Relaxed structures: Si0.71875Ge0.28125/Si0.5Ge0.5 on Si0.625Ge0.375(001)

Each layer is strained to the substrate's lattice, and an alloy is one quasirandom cell.

Bulk Si0.71875Ge0.28125, strained in its (001) plane (9 Ge and 23 Si atoms), relaxed in r2SCAN+rVV10:
32
Lattice="7.798 0 0 0 7.798 0 0 0 10.9301" pbc="T T T"
Ge 3.892 0.003 0.695
Si 0.014 3.919 0.713
Si 3.883 3.897 0.692
Si 0.006 7.777 0.716
Si 5.846 3.879 2.023
Si 5.869 0.02 2.055
Si 1.951 3.902 2.055
Si 1.928 7.795 2.087
Si 1.945 1.964 3.406
Si 5.853 1.957 3.403
Si 1.949 5.833 3.412
Ge 5.849 5.842 3.41
Si 3.895 1.974 4.745
Si 0.004 1.978 4.752
Si 0.027 5.82 4.772
Si 3.872 5.824 4.766
Ge 0.038 0.004 6.124
Ge 3.861 0 6.117
Si 3.912 3.899 6.116
Si 7.786 3.896 6.123
Ge 1.95 3.899 7.509
Si 5.849 3.904 7.462
Ge 5.845 7.793 7.509
Si 1.954 0 7.557
Si 1.97 1.937 8.886
Ge 5.826 1.987 8.884
Ge 5.852 5.81 8.907
Si 1.947 5.861 8.908
Ge 0.03 1.953 10.278
Si 3.87 1.977 10.257
Si 0.025 5.844 10.284
Si 3.874 5.822 10.263

A superlattice of the two layers (33 Ge and 63 Si atoms), relaxed in r2SCAN:
96
Lattice="7.798 0 0 0 7.798 0 0 0 33.034" pbc="T T T"
Si 0.005 0.006 0.708
Ge 3.894 0.005 0.67
Si 0 3.893 0.702
Si 3.899 3.894 0.667
Si 5.866 0.021 2.045
Si 1.955 3.891 2.024
Si 5.843 3.879 2.022
Si 1.932 0.007 2.069
Si 1.95 1.967 3.398
Si 5.848 1.955 3.399
Si 1.948 5.83 3.384
Ge 5.85 5.844 3.405
Si 0.005 1.979 4.743
Si 3.895 1.975 4.744
Si 0.033 5.819 4.762
Si 3.866 5.823 4.754
Ge 0.042 0.003 6.119
Si 3.911 3.901 6.113
Si 7.787 3.896 6.118
Ge 3.858 7.795 6.113
Ge 1.95 3.899 7.511
Si 5.849 3.905 7.46
Ge 5.845 7.791 7.508
Si 1.954 7.797 7.56
Si 1.971 1.937 8.892
Ge 5.826 1.988 8.889
Ge 5.852 5.808 8.915
Si 1.947 5.861 8.915
Ge 0.032 1.953 10.29
Si 3.868 1.978 10.268
Si 0.026 5.843 10.295
Si 3.873 5.82 10.274
Ge 3.892 0.003 11.639
Si 3.879 3.897 11.639
Si 0.018 3.92 11.659
Si 0.006 7.776 11.659
Si 5.871 0.021 13.003
Si 1.95 3.905 13.014
Si 5.847 3.878 12.963
Si 1.926 7.791 13.032
Si 1.942 1.956 14.356
Si 5.856 1.961 14.35
Si 1.948 5.841 14.377
Ge 5.85 5.837 14.355
Si 0.003 1.977 15.709
Si 3.896 1.972 15.688
Si 0.016 5.821 15.734
Si 3.882 5.826 15.723
Ge 0.001 0.005 17.096
Ge 3.897 0.007 17.079
Si 0.003 3.894 17.089
Si 3.896 3.891 17.065
Si 1.958 3.913 18.424
Si 5.839 3.876 18.417
Si 5.84 0.024 18.477
Si 1.957 7.783 18.481
Ge 1.974 1.965 19.827
Si 5.823 1.966 19.808
Si 1.976 5.832 19.804
Ge 5.823 5.833 19.815
Si 3.931 1.98 21.205
Ge 7.762 1.981 21.217
Ge 0.034 5.817 21.211
Si 3.869 5.819 21.201
Ge 3.9 -0.001 22.565
Si -0.001 3.9 22.626
Si 3.899 3.9 22.566
Ge -0.001 7.797 22.63
Ge 1.969 0.032 24.046
Ge 1.966 3.868 23.985
Ge 5.832 3.931 23.986
Ge 5.829 7.766 24.046
Si 1.982 1.969 25.435
Ge 5.817 1.967 25.434
Ge 1.98 5.831 25.434
Si 5.816 5.829 25.435
Ge 0.032 1.981 26.822
Si 3.871 1.982 26.824
Si 3.927 5.816 26.823
Ge 7.766 5.817 26.821
Si -0.001 3.9 28.243
Si 3.9 3.9 28.198
Ge 0 7.797 28.245
Ge 3.899 7.797 28.185
Si 5.83 0.03 29.603
Si 1.96 3.932 29.559
Si 5.838 3.87 29.562
Si 1.968 7.765 29.602
Ge 1.978 1.96 30.932
Ge 5.821 5.84 30.943
Si 5.821 1.959 30.951
Si 1.977 5.838 30.955
Si 3.916 1.977 32.33
Ge 7.778 1.952 32.343
Si 3.878 5.821 32.34
Ge 0.023 5.847 32.354
